Relaxed surfaces of HfCu2O3 (Cm)

Miller indices refer to the conventional cell with roughly a = 5.5 Å, b = 9.6 Å, c = 6.1 Å, beta = 107.6°. A slab's termination, or an adsorbate's site, needn't be the most stable one. Unless it was free, the lattice is the bulk crystal's, which may come from another functional.

A (100) slab (16 Cu, 8 Hf and 24 O atoms), relaxed in r2SCAN with the first 24 atoms held:
48
Lattice="6.2108 0 0 0 9.862 0 0 0 24.276" pbc="T T F"
O 0.588 2.955 10.158
O 0.588 6.907 10.158
O 0.478 0 10.696
Cu 2.283 3.004 10.814
Cu 3.973 4.931 10.816
Cu 2.283 6.858 10.814
Hf 5.431 1.608 10.884
Hf 5.431 8.254 10.884
Cu 2.288 0 10.988
O 4.112 0 11.183
O 4.003 3.097 11.46
O 4.003 6.765 11.46
O 5.919 1.976 12.816
O 5.919 7.886 12.816
O 5.809 4.931 13.354
Cu 3.093 0 13.474
Cu 1.403 1.927 13.472
Hf 4.552 3.323 13.542
Hf 4.552 6.539 13.542
Cu 1.403 7.935 13.472
Cu 1.408 4.931 13.646
O 3.232 4.931 13.841
O 3.123 1.834 14.118
O 3.123 8.028 14.118
O 1.56 2.214 7.303
O 1.56 7.648 7.303
O 5.217 4.931 7.819
Cu 3.181 2.038 8.072
Cu 3.181 7.824 8.072
Hf 0.313 3.296 8.216
Cu 3.415 4.931 8.241
Hf 0.313 6.566 8.216
O 1.559 4.931 8.328
Cu 4.813 0 8.417
O 4.913 1.856 8.758
O 4.913 8.006 8.758
O 4.997 2.829 15.517
O 4.997 7.033 15.517
Hf 3.417 1.639 16.104
Cu 0.54 2.936 16.076
Cu 0.54 6.926 16.076
Hf 3.417 8.222 16.104
Cu 0.288 0 16.336
O 2.131 0 16.254
O 4.659 0 16.585
Cu 2.192 4.931 16.724
O 2.244 3.077 16.806
O 2.244 6.785 16.806

A (010) slab (12 Cu, 6 Hf and 18 O atoms), relaxed in r2SCAN:
36
Lattice="5.5997 0 0 -1.951 5.8965 0 0 0 28.8132" pbc="T T F"
O 3.496 1.404 6.925
Cu 4.115 3.061 7.302
O -0.802 4.747 7.599
Hf 2.642 0.111 8.008
Cu -1.355 4.467 9.414
O 1.716 4.956 9.426
Cu 2.047 3.112 9.51
O 2.114 1.242 9.565
Hf 2.869 0.075 11.116
O -0.879 4.786 11.294
Cu -0.962 2.955 11.419
O 4.543 1.144 11.481
O 1.757 1.125 12.474
Cu 1.835 2.943 12.492
O 1.905 4.779 12.574
Hf 0.071 0.046 12.797
O 5.084 1.171 14.407
Cu -0.81 2.982 14.407
Cu 1.266 4.542 14.407
O -1.185 4.779 14.407
Hf 0.071 0.046 16.017
O 1.905 4.779 16.239
O 1.757 1.125 16.339
Cu 1.835 2.943 16.321
O 4.543 1.144 17.332
Cu -0.962 2.955 17.394
O -0.879 4.786 17.52
Hf 2.869 0.075 17.697
O 2.114 1.242 19.248
Cu 2.047 3.112 19.304
Cu -1.355 4.467 19.4
O 1.716 4.956 19.387
Hf 2.642 0.111 20.805
O -0.802 4.747 21.214
Cu 4.115 3.061 21.512
O 3.496 1.404 21.888

A (13-1) slab (16 Cu, 8 Hf and 24 O atoms), relaxed in r2SCAN with the first 24 atoms held:
48
Lattice="6.9341 0 0 2.5142 8.6794 0 0 0 24.5587" pbc="T T F"
O 5.054 2.572 10.205
O 3.439 5.789 10.214
O 9.042 8.575 10.519
Cu 3.455 1.776 10.642
Hf 7.003 1.947 10.911
Cu 2.118 4.741 10.937
Hf 4.057 7.694 10.853
O 1.864 1.025 11.102
Cu 7.442 7.884 11.109
Cu 4.542 3.936 11.493
O 7.667 3.754 11.619
O 5.851 7.189 11.648
O 6.386 1.87 12.919
O 3.581 7.333 12.911
O 5.054 4.657 13.224
Cu 1.981 6.537 13.347
Cu 5.065 0.822 13.642
Hf 7.003 3.775 13.559
Hf 5.53 6.708 13.617
Cu 3.455 3.966 13.814
O 7.325 5.786 13.807
Cu 0.554 0.017 14.198
O 6.193 8.515 14.324
O 1.864 3.27 14.353
O 2.223 6.411 7.413
O 4.957 1.026 7.543
Cu 8.353 8.071 7.501
Cu 7.467 5.63 7.65
O 5.765 4.885 7.755
O 3.54 3.782 8.088
Hf 5.346 2.849 8.219
Cu 3.579 0.028 8.331
Hf 3.912 5.808 8.252
Cu 1.916 3.179 8.562
O 7.223 2.51 8.929
O 4.731 7.589 8.891
O 6.546 3.358 15.675
O 4.846 6.645 15.71
Cu 5.718 5.003 16.045
O 1.063 0.708 16.06
Cu 4.955 2.52 16.096
Hf 5.67 8.569 16.23
Hf 1.615 2.906 16.268
Cu 3.33 5.67 16.307
Cu 6.337 0.022 16.508
O 3.327 1.883 16.625
O 2.066 4.588 17.002
O 7.266 8.06 17.097

A (11-1) slab (24 Cu, 12 Hf and 36 O atoms), relaxed in r2SCAN with the first 26 atoms held:
72
Lattice="6.9341 0 0 -2.9466 10.9514 0 0 0 27.8643" pbc="T T F"
Cu 5.065 3.395 11.788
Cu 3.592 8.87 11.788
O 1.067 1.148 12.223
O -0.406 6.623 12.223
Cu 0.554 2.969 12.669
Cu -0.919 8.445 12.669
O 3.679 2.873 12.868
O 2.206 8.349 12.868
Cu 6.401 0.671 12.997
Cu 4.928 6.147 12.997
Hf 3.016 0.953 13.146
Hf 1.542 6.429 13.146
O 4.811 0.245 13.767
O 1.067 4.451 13.818
O 3.337 5.721 13.767
O -0.406 9.927 13.818
Hf 3.016 3.85 14.545
Hf 1.542 9.326 14.545
Cu -0.533 4.142 14.673
Cu -2.006 9.618 14.673
O 2.398 1.878 14.93
O 0.925 7.354 14.93
O 4.811 3.804 15.485
O 3.337 9.279 15.485
Cu 1.078 1.324 16.076
Cu -0.396 6.8 16.076
O 3.578 8.79 7.947
O 5.155 3.174 7.981
O -0.93 10.371 8.515
Cu 3.275 10.541 8.496
Cu 0.921 10.702 8.478
Cu 3.563 2.563 8.628
O 0.666 4.943 8.584
Cu 4.705 4.878 8.588
Cu 1.929 8.37 8.607
Hf -0.027 3.166 8.99
Hf -1.658 8.545 9.025
O 1.838 2.273 9.178
O 0.281 7.833 9.191
O 5.031 6.505 9.47
O 6.549 1.09 9.566
Hf 1.587 0.545 10.224
Hf 0.148 6.017 10.168
Cu 4.949 0.812 10.408
Cu 3.494 6.266 10.425
O -0.466 3.994 10.741
O -1.995 9.491 10.716
O 1.877 5.971 11.146
O 3.349 0.441 11.166
O 1.009 10.007 16.442
O 2.493 4.513 16.505
O 6.625 0.704 17.085
Cu 3.473 0.829 17.117
O 5.188 6.199 17.101
Cu -0.586 9.474 17.226
Cu 0.893 3.997 17.256
Cu 2.056 6.255 17.253
Hf 2.922 9.722 17.496
Hf 4.413 4.264 17.559
O -2.19 9.085 17.971
O -0.674 3.576 18.066
O 3.991 2.32 18.268
O 2.494 7.821 18.277
Hf 6.155 1.646 18.757
Hf 4.631 7.133 18.766
Cu 0.794 7.729 19.035
Cu 2.379 1.862 19.066
O 3.855 5.326 19.115
O 2.285 10.79 19.14
Cu 0.429 10.367 19.278
O 0.798 1.545 19.811
O -0.76 7.438 19.849
